Relaxed structures from a DFT study of the reaction GaCl(g) → GaCl* (adsorption of a growth species) on clean Ge(001)-2×1

They can include metastable forms and reference structures, such as a clean host or a free molecule. Learned potentials proposed many of the starting structures, and made any amorphous part.

A slab (ClGaGe112H32), relaxed in r2SCAN+rVV10 with the first 64 atoms held:
146
Lattice="16.001 0 0 0 16.001 0 0 0 25" pbc="T T F"
H 2 0.829 6
H 6 0.829 6
H 10.001 0.829 6
H 14.001 0.829 6
H 2 3.171 6
H 6 3.171 6
H 10.001 3.171 6
H 14.001 3.171 6
H 2 4.829 6
H 6 4.829 6
H 10.001 4.829 6
H 14.001 4.829 6
H 2 7.171 6
H 6 7.171 6
H 10.001 7.171 6
H 14.001 7.171 6
H 2 8.83 6
H 6 8.83 6
H 10.001 8.83 6
H 14.001 8.83 6
H 2 11.172 6
H 6 11.172 6
H 10.001 11.172 6
H 14.001 11.172 6
H 2 12.83 6
H 6 12.83 6
H 10.001 12.83 6
H 14.001 12.83 6
H 2 15.172 6
H 6 15.172 6
H 10.001 15.172 6
H 14.001 15.172 6
Ge 2 2 7
Ge 6 2 7
Ge 10.001 2 7
Ge 14.001 2 7
Ge 2 6 7
Ge 6 6 7
Ge 10.001 6 7
Ge 14.001 6 7
Ge 2 10.001 7
Ge 6 10.001 7
Ge 10.001 10.001 7
Ge 14.001 10.001 7
Ge 2 14.001 7
Ge 6 14.001 7
Ge 10.001 14.001 7
Ge 14.001 14.001 7
Ge 0 2 8.414
Ge 4 2 8.414
Ge 8.001 2 8.414
Ge 12.001 2 8.414
Ge 0 6 8.414
Ge 4 6 8.414
Ge 8.001 6 8.414
Ge 12.001 6 8.414
Ge 0 10.001 8.414
Ge 4 10.001 8.414
Ge 8.001 10.001 8.414
Ge 12.001 10.001 8.414
Ge 0 14.001 8.414
Ge 4 14.001 8.414
Ge 8.001 14.001 8.414
Ge 12.001 14.001 8.414
Ge 4.004 -0.001 9.819
Ge 7.933 0 9.824
Ge 12.014 0 9.833
Ge 15.934 0.001 9.823
Ge 4.034 3.997 9.818
Ge 7.993 3.997 9.816
Ge 12.08 4.003 9.833
Ge 15.986 4.005 9.837
Ge 4.001 8 9.817
Ge 7.938 8.001 9.814
Ge 12.041 7.998 9.82
Ge 15.946 8.002 9.829
Ge 4.034 12.004 9.818
Ge 7.994 12.004 9.816
Ge 12.078 11.997 9.832
Ge 15.986 11.998 9.836
Ge 1.963 0 11.141
Ge 10.041 3.992 11.139
Ge 9.988 7.992 11.109
Ge 10.04 12.004 11.141
Ge 2.019 4.017 11.176
Ge 1.969 7.999 11.158
Ge 2.018 11.987 11.174
Ge 9.961 15.993 11.152
Ge 13.971 0.002 11.341
Ge 6.018 3.967 11.277
Ge 5.966 8.002 11.299
Ge 6.018 12.038 11.276
Ge 5.962 15.999 11.318
Ge 14.039 4.021 11.369
Ge 13.984 8 11.351
Ge 14.035 11.985 11.367
Ge 1.996 1.993 12.531
Ge 10.004 2 12.542
Ge 10.016 6.011 12.506
Ge 10.016 9.975 12.498
Ge 1.989 14.01 12.536
Ge 2.029 6.019 12.566
Ge 2.016 9.982 12.562
Ge 9.994 13.99 12.551
Ge 5.957 5.961 12.695
Ge 5.951 10.045 12.696
Ge 5.982 1.995 12.772
Ge 14.022 2.004 12.812
Ge 5.979 14.005 12.775
Ge 14.01 14.003 12.807
Ge 14.047 6.035 12.861
Ge 14.038 9.97 12.855
Ge 8.033 6.014 13.985
Ge 8.039 9.941 13.971
Ge 8.062 1.84 14.114
Ge 3.911 2.135 14.121
Ge 11.921 2.124 14.137
Ge 3.941 5.918 14.079
Ge 3.929 10.124 14.078
Ge 3.905 13.879 14.123
Ge 11.913 13.874 14.139
Ge 0.092 14.139 14.15
Ge 8.058 14.12 14.122
Ge 0.111 1.882 14.152
Ge 11.885 5.889 14.155
Ge 0.161 6.194 14.224
Ge 0.148 9.829 14.218
Ge 11.88 10.128 14.155
Ge 3.022 0.007 14.923
Ge 11.002 0 14.919
Ge 1.042 4.021 14.9
Ge 8.969 3.952 14.904
Ge 1.025 12.004 14.881
Ge 8.943 11.998 14.933
Ge 10.972 8.01 15.044
Ge 3.582 8.01 15.312
Ge 8.354 7.968 15.444
Ge 3.429 4.039 15.69
Ge 11.351 3.997 15.744
Ge 3.403 11.988 15.703
Ge 8.605 15.985 15.732
Ge 0.633 0.007 15.764
Ge 11.342 12.005 15.757
Ge 0.862 8.02 15.904
Ga 5.901 8.465 16.375
Cl 6.228 10.437 17.305

A slab (ClGaGe112H32), relaxed in r2SCAN+rVV10 with the first 64 atoms held:
146
Lattice="16.001 0 0 0 16.001 0 0 0 25" pbc="T T F"
H 2 0.829 6
H 6 0.829 6
H 10.001 0.829 6
H 14.001 0.829 6
H 2 3.171 6
H 6 3.171 6
H 10.001 3.171 6
H 14.001 3.171 6
H 2 4.829 6
H 6 4.829 6
H 10.001 4.829 6
H 14.001 4.829 6
H 2 7.171 6
H 6 7.171 6
H 10.001 7.171 6
H 14.001 7.171 6
H 2 8.83 6
H 6 8.83 6
H 10.001 8.83 6
H 14.001 8.83 6
H 2 11.172 6
H 6 11.172 6
H 10.001 11.172 6
H 14.001 11.172 6
H 2 12.83 6
H 6 12.83 6
H 10.001 12.83 6
H 14.001 12.83 6
H 2 15.172 6
H 6 15.172 6
H 10.001 15.172 6
H 14.001 15.172 6
Ge 2 2 7
Ge 6 2 7
Ge 10.001 2 7
Ge 14.001 2 7
Ge 2 6 7
Ge 6 6 7
Ge 10.001 6 7
Ge 14.001 6 7
Ge 2 10.001 7
Ge 6 10.001 7
Ge 10.001 10.001 7
Ge 14.001 10.001 7
Ge 2 14.001 7
Ge 6 14.001 7
Ge 10.001 14.001 7
Ge 14.001 14.001 7
Ge 0 2 8.414
Ge 4 2 8.414
Ge 8.001 2 8.414
Ge 12.001 2 8.414
Ge 0 6 8.414
Ge 4 6 8.414
Ge 8.001 6 8.414
Ge 12.001 6 8.414
Ge 0 10.001 8.414
Ge 4 10.001 8.414
Ge 8.001 10.001 8.414
Ge 12.001 10.001 8.414
Ge 0 14.001 8.414
Ge 4 14.001 8.414
Ge 8.001 14.001 8.414
Ge 12.001 14.001 8.414
Ge 4.067 0 9.824
Ge 7.996 0 9.82
Ge 12.069 0 9.823
Ge 15.989 0.001 9.833
Ge 4.007 3.997 9.816
Ge 7.966 3.998 9.818
Ge 12.014 4.004 9.837
Ge 15.922 4.004 9.833
Ge 4.062 8.001 9.814
Ge 7.999 8 9.817
Ge 12.056 8.001 9.829
Ge 15.96 7.999 9.82
Ge 4.007 12.003 9.816
Ge 7.966 12.004 9.817
Ge 12.018 11.997 9.836
Ge 15.924 11.997 9.833
Ge 10.037 0.003 11.139
Ge 1.959 3.991 11.14
Ge 2.012 7.993 11.108
Ge 1.96 12.003 11.142
Ge 9.981 4.018 11.176
Ge 10.032 8.003 11.157
Ge 9.984 11.989 11.173
Ge 2.04 15.994 11.153
Ge 6.038 -0.001 11.318
Ge 14.031 0.002 11.341
Ge 5.982 3.967 11.277
Ge 6.034 8.002 11.299
Ge 5.982 12.039 11.275
Ge 13.964 4.021 11.37
Ge 14.017 8.001 11.351
Ge 13.966 11.985 11.367
Ge 1.996 2 12.545
Ge 10.005 1.995 12.535
Ge 1.985 6.012 12.505
Ge 1.983 9.974 12.5
Ge 10.012 14.012 12.531
Ge 9.973 6.023 12.564
Ge 9.982 9.985 12.563
Ge 2.006 13.99 12.551
Ge 6.045 5.961 12.697
Ge 6.047 10.047 12.693
Ge 6.017 1.995 12.772
Ge 13.981 2.003 12.81
Ge 6.02 14.005 12.777
Ge 13.993 14.003 12.809
Ge 13.958 6.035 12.862
Ge 13.963 9.97 12.855
Ge 3.967 6.014 13.985
Ge 3.962 9.942 13.97
Ge 3.939 1.842 14.116
Ge 0.079 2.12 14.139
Ge 8.088 2.133 14.123
Ge 8.062 5.916 14.079
Ge 8.069 10.124 14.077
Ge 0.089 13.868 14.141
Ge 8.097 13.878 14.119
Ge 3.942 14.122 14.124
Ge 11.906 14.138 14.145
Ge 11.893 1.881 14.154
Ge 0.119 5.882 14.157
Ge 11.839 6.191 14.221
Ge 11.852 9.828 14.218
Ge 0.12 10.121 14.157
Ge 8.978 0.006 14.922
Ge 3.031 3.953 14.906
Ge 10.96 4.019 14.901
Ge 3.057 11.998 14.934
Ge 10.973 12.004 14.878
Ge 0.998 15.995 14.92
Ge 1.027 8.005 15.05
Ge 8.413 8.009 15.311
Ge 3.646 7.969 15.442
Ge 0.65 3.991 15.747
Ge 8.572 4.037 15.69
Ge 8.597 11.988 15.702
Ge 3.394 15.986 15.735
Ge 11.368 0.004 15.763
Ge 0.658 11.999 15.761
Ge 11.136 8.019 15.901
Ga 6.095 8.468 16.371
Cl 5.769 10.443 17.299

A slab (ClGaGe112H32), relaxed in r2SCAN+rVV10 with the first 64 atoms held:
146
Lattice="16.001 0 0 0 16.001 0 0 0 25" pbc="T T F"
H 2 0.829 6
H 6 0.829 6
H 10.001 0.829 6
H 14.001 0.829 6
H 2 3.171 6
H 6 3.171 6
H 10.001 3.171 6
H 14.001 3.171 6
H 2 4.829 6
H 6 4.829 6
H 10.001 4.829 6
H 14.001 4.829 6
H 2 7.171 6
H 6 7.171 6
H 10.001 7.171 6
H 14.001 7.171 6
H 2 8.83 6
H 6 8.83 6
H 10.001 8.83 6
H 14.001 8.83 6
H 2 11.172 6
H 6 11.172 6
H 10.001 11.172 6
H 14.001 11.172 6
H 2 12.83 6
H 6 12.83 6
H 10.001 12.83 6
H 14.001 12.83 6
H 2 15.172 6
H 6 15.172 6
H 10.001 15.172 6
H 14.001 15.172 6
Ge 2 2 7
Ge 6 2 7
Ge 10.001 2 7
Ge 14.001 2 7
Ge 2 6 7
Ge 6 6 7
Ge 10.001 6 7
Ge 14.001 6 7
Ge 2 10.001 7
Ge 6 10.001 7
Ge 10.001 10.001 7
Ge 14.001 10.001 7
Ge 2 14.001 7
Ge 6 14.001 7
Ge 10.001 14.001 7
Ge 14.001 14.001 7
Ge 0 2 8.414
Ge 4 2 8.414
Ge 8.001 2 8.414
Ge 12.001 2 8.414
Ge 0 6 8.414
Ge 4 6 8.414
Ge 8.001 6 8.414
Ge 12.001 6 8.414
Ge 0 10.001 8.414
Ge 4 10.001 8.414
Ge 8.001 10.001 8.414
Ge 12.001 10.001 8.414
Ge 0 14.001 8.414
Ge 4 14.001 8.414
Ge 8.001 14.001 8.414
Ge 12.001 14.001 8.414
Ge 4.014 -0.001 9.826
Ge 15.939 0 9.824
Ge 4.065 4.001 9.826
Ge 7.99 3.999 9.828
Ge 12.057 4.001 9.829
Ge 15.986 4.001 9.828
Ge 4.017 7.998 9.822
Ge 7.944 8 9.827
Ge 12.013 8 9.824
Ge 15.944 7.997 9.819
Ge 4.06 12.001 9.823
Ge 7.974 12.006 9.816
Ge 12.056 12.001 9.821
Ge 15.99 12.003 9.819
Ge 7.941 15.999 9.827
Ge 12.013 15.999 9.825
Ge 2.033 4.001 11.147
Ge 1.973 7.994 11.139
Ge 2.03 12 11.145
Ge 10.014 12.011 11.129
Ge 1.968 15.999 11.147
Ge 9.972 0 11.154
Ge 10.028 4.011 11.159
Ge 9.974 7.989 11.154
Ge 5.971 0.004 11.331
Ge 13.971 0.005 11.328
Ge 6.034 4.002 11.333
Ge 14.027 4.005 11.334
Ge 5.973 7.994 11.328
Ge 13.978 7.981 11.316
Ge 6.026 12 11.33
Ge 14.031 12.006 11.314
Ge 2.002 1.999 12.534
Ge 10.003 1.999 12.538
Ge 2.002 6.001 12.54
Ge 1.999 9.994 12.522
Ge 9.967 10.022 12.501
Ge 1.999 13.998 12.54
Ge 10.005 13.992 12.54
Ge 10.03 5.998 12.56
Ge 14.01 9.995 12.747
Ge 6.007 2.002 12.796
Ge 14.001 2.003 12.793
Ge 6.02 6.001 12.799
Ge 13.989 5.999 12.807
Ge 5.995 9.996 12.786
Ge 5.994 14.002 12.789
Ge 14.013 14.001 12.781
Ge 11.885 10.068 14.015
Ge 0.089 1.877 14.128
Ge 8.097 1.88 14.136
Ge 3.916 2.131 14.129
Ge 11.917 2.142 14.134
Ge 3.921 5.872 14.129
Ge 11.904 5.902 14.148
Ge 0.083 6.133 14.129
Ge 8.107 6.148 14.143
Ge 8.084 9.825 14.123
Ge 0.082 9.87 14.112
Ge 3.904 10.125 14.123
Ge 3.911 13.871 14.135
Ge 11.932 13.895 14.122
Ge 0.085 14.134 14.136
Ge 8.085 14.144 14.127
Ge 3.015 0.003 14.918
Ge 11.012 0.015 14.926
Ge 0.989 4.007 14.916
Ge 9.006 4.013 14.913
Ge 3.008 7.997 14.92
Ge 0.972 11.999 14.916
Ge 8.911 11.982 14.894
Ge 11.123 8.015 15.178
Ge 11.325 11.976 15.618
Ge 0.622 0.008 15.743
Ge 8.622 0.004 15.747
Ge 3.379 4.002 15.741
Ge 11.387 4.014 15.745
Ge 0.605 8.008 15.741
Ge 3.366 11.993 15.741
Ge 8.616 8.004 15.793
Ga 13.423 10.445 16.499
Cl 12.14 8.315 17.262

A slab (ClGaGe112H32), relaxed in r2SCAN+rVV10 with the first 64 atoms held:
146
Lattice="16.001 0 0 0 16.001 0 0 0 25" pbc="T T F"
H 2 0.829 6
H 6 0.829 6
H 10.001 0.829 6
H 14.001 0.829 6
H 2 3.171 6
H 6 3.171 6
H 10.001 3.171 6
H 14.001 3.171 6
H 2 4.829 6
H 6 4.829 6
H 10.001 4.829 6
H 14.001 4.829 6
H 2 7.171 6
H 6 7.171 6
H 10.001 7.171 6
H 14.001 7.171 6
H 2 8.83 6
H 6 8.83 6
H 10.001 8.83 6
H 14.001 8.83 6
H 2 11.172 6
H 6 11.172 6
H 10.001 11.172 6
H 14.001 11.172 6
H 2 12.83 6
H 6 12.83 6
H 10.001 12.83 6
H 14.001 12.83 6
H 2 15.172 6
H 6 15.172 6
H 10.001 15.172 6
H 14.001 15.172 6
Ge 2 2 7
Ge 6 2 7
Ge 10.001 2 7
Ge 14.001 2 7
Ge 2 6 7
Ge 6 6 7
Ge 10.001 6 7
Ge 14.001 6 7
Ge 2 10.001 7
Ge 6 10.001 7
Ge 10.001 10.001 7
Ge 14.001 10.001 7
Ge 2 14.001 7
Ge 6 14.001 7
Ge 10.001 14.001 7
Ge 14.001 14.001 7
Ge 0 2 8.414
Ge 4 2 8.414
Ge 8.001 2 8.414
Ge 12.001 2 8.414
Ge 0 6 8.414
Ge 4 6 8.414
Ge 8.001 6 8.414
Ge 12.001 6 8.414
Ge 0 10.001 8.414
Ge 4 10.001 8.414
Ge 8.001 10.001 8.414
Ge 12.001 10.001 8.414
Ge 0 14.001 8.414
Ge 4 14.001 8.414
Ge 8.001 14.001 8.414
Ge 12.001 14.001 8.414
Ge 4.063 0 9.824
Ge 7.989 -0.001 9.825
Ge 15.989 0 9.825
Ge 4.016 4.001 9.828
Ge 7.943 4.001 9.828
Ge 12.01 3.999 9.828
Ge 15.935 4.001 9.826
Ge 4.057 7.997 9.819
Ge 7.989 8.001 9.823
Ge 12.057 8 9.827
Ge 15.984 7.999 9.822
Ge 4.012 12.002 9.819
Ge 7.945 12.001 9.82
Ge 12.029 12.005 9.815
Ge 15.941 12.002 9.823
Ge 12.061 15.999 9.826
Ge 2.033 -0.001 11.147
Ge 1.967 4.001 11.146
Ge 2.028 7.995 11.138
Ge 1.97 11.999 11.144
Ge 9.988 12.007 11.126
Ge 9.971 4.008 11.159
Ge 10.027 7.989 11.154
Ge 10.03 15.999 11.154
Ge 6.031 0.006 11.328
Ge 14.031 0.005 11.33
Ge 5.975 4.006 11.334
Ge 13.967 4.004 11.333
Ge 6.024 7.981 11.315
Ge 14.028 7.995 11.328
Ge 5.971 12.006 11.313
Ge 13.976 12.001 11.331
Ge 1.997 2 12.535
Ge 10 1.997 12.542
Ge 1.997 6.001 12.537
Ge 2.002 9.994 12.524
Ge 10.033 10.021 12.503
Ge 2.001 13.998 12.537
Ge 9.997 13.987 12.536
Ge 9.971 5.997 12.557
Ge 5.991 9.995 12.744
Ge 5.999 2.004 12.791
Ge 13.994 2.003 12.794
Ge 6.012 6.001 12.807
Ge 13.98 6.001 12.8
Ge 14.005 9.996 12.785
Ge 5.988 14.002 12.78
Ge 14.008 14.004 12.789
Ge 8.114 10.068 14.015
Ge 3.912 1.88 14.127
Ge 11.907 1.884 14.139
Ge 0.083 2.13 14.129
Ge 8.08 2.145 14.135
Ge 0.08 5.872 14.129
Ge 8.098 5.904 14.146
Ge 3.917 6.136 14.127
Ge 11.893 6.151 14.142
Ge 11.919 9.826 14.123
Ge 3.921 9.873 14.111
Ge 0.094 10.124 14.123
Ge 0.09 13.869 14.135
Ge 8.072 13.897 14.117
Ge 3.916 14.137 14.134
Ge 11.917 14.148 14.125
Ge 0.987 0.002 14.917
Ge 8.985 0.02 14.926
Ge 3.013 4.01 14.916
Ge 10.993 4.016 14.914
Ge 0.992 7.997 14.92
Ge 3.03 12.002 14.917
Ge 11.096 11.984 14.895
Ge 8.875 8.016 15.178
Ge 8.681 11.978 15.613
Ge 3.379 0.01 15.743
Ge 11.376 0.007 15.747
Ge 0.624 4.002 15.741
Ge 8.612 4.017 15.744
Ge 3.395 8.011 15.739
Ge 0.635 11.992 15.74
Ge 11.382 8.006 15.795
Ga 6.58 10.469 16.5
Cl 7.85 8.317 17.255

A slab (ClGaGe112H32), relaxed in r2SCAN+rVV10 with the first 64 atoms held:
146
Lattice="16.001 0 0 0 16.001 0 0 0 25" pbc="T T F"
H 2 0.829 6
H 6 0.829 6
H 10.001 0.829 6
H 14.001 0.829 6
H 2 3.171 6
H 6 3.171 6
H 10.001 3.171 6
H 14.001 3.171 6
H 2 4.829 6
H 6 4.829 6
H 10.001 4.829 6
H 14.001 4.829 6
H 2 7.171 6
H 6 7.171 6
H 10.001 7.171 6
H 14.001 7.171 6
H 2 8.83 6
H 6 8.83 6
H 10.001 8.83 6
H 14.001 8.83 6
H 2 11.172 6
H 6 11.172 6
H 10.001 11.172 6
H 14.001 11.172 6
H 2 12.83 6
H 6 12.83 6
H 10.001 12.83 6
H 14.001 12.83 6
H 2 15.172 6
H 6 15.172 6
H 10.001 15.172 6
H 14.001 15.172 6
Ge 2 2 7
Ge 6 2 7
Ge 10.001 2 7
Ge 14.001 2 7
Ge 2 6 7
Ge 6 6 7
Ge 10.001 6 7
Ge 14.001 6 7
Ge 2 10.001 7
Ge 6 10.001 7
Ge 10.001 10.001 7
Ge 14.001 10.001 7
Ge 2 14.001 7
Ge 6 14.001 7
Ge 10.001 14.001 7
Ge 14.001 14.001 7
Ge 0 2 8.414
Ge 4 2 8.414
Ge 8.001 2 8.414
Ge 12.001 2 8.414
Ge 0 6 8.414
Ge 4 6 8.414
Ge 8.001 6 8.414
Ge 12.001 6 8.414
Ge 0 10.001 8.414
Ge 4 10.001 8.414
Ge 8.001 10.001 8.414
Ge 12.001 10.001 8.414
Ge 0 14.001 8.414
Ge 4 14.001 8.414
Ge 8.001 14.001 8.414
Ge 12.001 14.001 8.414
Ge 4.014 0.003 9.833
Ge 7.938 0.002 9.835
Ge 11.994 0.002 9.839
Ge 15.93 0 9.824
Ge 4.057 3.994 9.817
Ge 7.988 3.999 9.825
Ge 12.073 3.991 9.815
Ge 15.992 3.998 9.821
Ge 4.008 8.005 9.818
Ge 7.945 8.001 9.82
Ge 12.04 8.013 9.805
Ge 15.948 8.003 9.821
Ge 4.059 12 9.825
Ge 7.981 11.997 9.828
Ge 12.054 11.995 9.832
Ge 15.985 12.001 9.825
Ge 2.032 3.995 11.144
Ge 10.046 3.96 11.128
Ge 1.972 7.993 11.149
Ge 10.001 8.017 11.107
Ge 2.028 11.999 11.148
Ge 1.96 15.999 11.144
Ge 9.953 0.024 11.188
Ge 10.019 11.996 11.163
Ge 5.974 0.017 11.348
Ge 13.959 0.004 11.33
Ge 6.017 3.98 11.316
Ge 14.038 3.99 11.32
Ge 5.967 8.004 11.312
Ge 13.982 8.007 11.322
Ge 6.026 12.008 11.336
Ge 14.027 12.008 11.331
Ge 10.1 6.003 12.425
Ge 1.984 1.996 12.536
Ge 2.02 5.992 12.537
Ge 1.995 9.996 12.535
Ge 1.993 14 12.536
Ge 9.943 2.023 12.605
Ge 9.971 9.973 12.555
Ge 9.995 13.995 12.552
Ge 5.964 5.994 12.736
Ge 6.007 2.014 12.836
Ge 13.971 2 12.796
Ge 14.03 5.999 12.762
Ge 5.963 9.996 12.788
Ge 14.009 10.006 12.789
Ge 5.988 14.009 12.799
Ge 13.992 14.006 12.794
Ge 8.149 6.008 13.841
Ge 0.062 1.865 14.124
Ge 3.896 2.137 14.132
Ge 11.953 5.807 14.087
Ge 3.922 5.857 14.144
Ge 0.099 6.121 14.116
Ge 0.089 9.864 14.136
Ge 3.893 10.127 14.141
Ge 11.913 10.157 14.122
Ge 3.901 13.877 14.135
Ge 11.905 13.896 14.142
Ge 0.078 14.13 14.131
Ge 8.07 14.17 14.142
Ge 8.077 1.971 14.23
Ge 11.893 2.165 14.152
Ge 8.038 9.952 14.151
Ge 11.155 7.966 14.85
Ge 3 0.008 14.917
Ge 10.994 0.033 14.915
Ge 0.978 3.987 14.905
Ge 3.026 7.985 14.931
Ge 0.981 12 14.916
Ge 8.993 12.064 14.963
Ge 8.857 4.114 15.292
Ge 8.73 7.893 15.382
Ge 0.609 0.001 15.742
Ge 0.623 7.985 15.747
Ge 8.622 0.03 15.756
Ge 3.364 3.996 15.761
Ge 11.396 4.04 15.787
Ge 3.37 12.005 15.75
Ge 11.391 12.016 15.757
Ga 7.909 5.918 16.753
Cl 5.812 6.276 17.293

A slab (ClGaGe112H32), relaxed in r2SCAN+rVV10 with the first 64 atoms held:
146
Lattice="16.001 0 0 0 16.001 0 0 0 25" pbc="T T F"
H 2 0.829 6
H 6 0.829 6
H 10.001 0.829 6
H 14.001 0.829 6
H 2 3.171 6
H 6 3.171 6
H 10.001 3.171 6
H 14.001 3.171 6
H 2 4.829 6
H 6 4.829 6
H 10.001 4.829 6
H 14.001 4.829 6
H 2 7.171 6
H 6 7.171 6
H 10.001 7.171 6
H 14.001 7.171 6
H 2 8.83 6
H 6 8.83 6
H 10.001 8.83 6
H 14.001 8.83 6
H 2 11.172 6
H 6 11.172 6
H 10.001 11.172 6
H 14.001 11.172 6
H 2 12.83 6
H 6 12.83 6
H 10.001 12.83 6
H 14.001 12.83 6
H 2 15.172 6
H 6 15.172 6
H 10.001 15.172 6
H 14.001 15.172 6
Ge 2 2 7
Ge 6 2 7
Ge 10.001 2 7
Ge 14.001 2 7
Ge 2 6 7
Ge 6 6 7
Ge 10.001 6 7
Ge 14.001 6 7
Ge 2 10.001 7
Ge 6 10.001 7
Ge 10.001 10.001 7
Ge 14.001 10.001 7
Ge 2 14.001 7
Ge 6 14.001 7
Ge 10.001 14.001 7
Ge 14.001 14.001 7
Ge 0 2 8.414
Ge 4 2 8.414
Ge 8.001 2 8.414
Ge 12.001 2 8.414
Ge 0 6 8.414
Ge 4 6 8.414
Ge 8.001 6 8.414
Ge 12.001 6 8.414
Ge 0 10.001 8.414
Ge 4 10.001 8.414
Ge 8.001 10.001 8.414
Ge 12.001 10.001 8.414
Ge 0 14.001 8.414
Ge 4 14.001 8.414
Ge 8.001 14.001 8.414
Ge 12.001 14.001 8.414
Ge 4.059 0 9.825
Ge 7.982 0.004 9.828
Ge 12.055 0.005 9.832
Ge 15.985 0 9.825
Ge 4.008 3.996 9.818
Ge 7.945 4 9.82
Ge 12.039 3.987 9.807
Ge 15.947 3.998 9.821
Ge 4.057 8.007 9.817
Ge 7.988 8.002 9.825
Ge 12.073 8.009 9.815
Ge 15.991 8.004 9.821
Ge 4.015 11.997 9.833
Ge 7.938 11.999 9.835
Ge 11.995 11.998 9.838
Ge 15.929 12.001 9.824
Ge 2.028 0.004 11.147
Ge 1.972 4.007 11.149
Ge 10 3.983 11.108
Ge 2.032 8.008 11.144
Ge 10.046 8.041 11.129
Ge 1.96 12.002 11.143
Ge 10.02 0.006 11.163
Ge 9.953 11.976 11.188
Ge 5.967 3.997 11.311
Ge 13.982 3.995 11.324
Ge 6.018 8.021 11.316
Ge 14.037 8.01 11.322
Ge 5.974 11.983 11.348
Ge 13.959 11.997 11.331
Ge 6.027 15.992 11.335
Ge 14.028 15.995 11.332
Ge 10.097 5.998 12.425
Ge 1.994 2.005 12.536
Ge 2.02 6.01 12.534
Ge 1.983 10.006 12.538
Ge 1.993 14.003 12.533
Ge 9.995 14.007 12.549
Ge 9.971 2.027 12.557
Ge 9.942 9.978 12.606
Ge 5.965 6.007 12.738
Ge 5.963 2.004 12.785
Ge 14.01 1.996 12.789
Ge 14.029 6.001 12.767
Ge 6.006 9.987 12.834
Ge 13.969 10.001 12.795
Ge 5.988 13.992 12.8
Ge 13.992 13.996 12.796
Ge 8.148 5.992 13.843
Ge 11.914 1.844 14.124
Ge 3.896 1.875 14.139
Ge 0.089 2.137 14.139
Ge 0.101 5.877 14.118
Ge 3.921 6.149 14.141
Ge 11.948 6.192 14.088
Ge 3.897 9.866 14.131
Ge 0.06 10.134 14.124
Ge 8.072 13.83 14.14
Ge 0.08 13.871 14.129
Ge 3.899 14.128 14.133
Ge 11.904 14.107 14.141
Ge 8.036 2.046 14.151
Ge 11.892 9.836 14.153
Ge 8.075 10.029 14.23
Ge 11.15 4.033 14.849
Ge 0.982 -0.001 14.916
Ge 3.033 4.019 14.928
Ge 0.977 8.013 14.903
Ge 3 11.995 14.915
Ge 10.993 11.969 14.914
Ge 8.993 15.937 14.962
Ge 8.854 7.887 15.294
Ge 8.728 4.104 15.383
Ge 3.372 -0.001 15.749
Ge 0.634 4.014 15.749
Ge 0.609 11.999 15.741
Ge 3.363 8.007 15.76
Ge 11.393 7.962 15.787
Ge 8.622 11.97 15.756
Ge 11.39 15.986 15.759
Ga 7.909 6.077 16.75
Cl 5.804 5.708 17.263
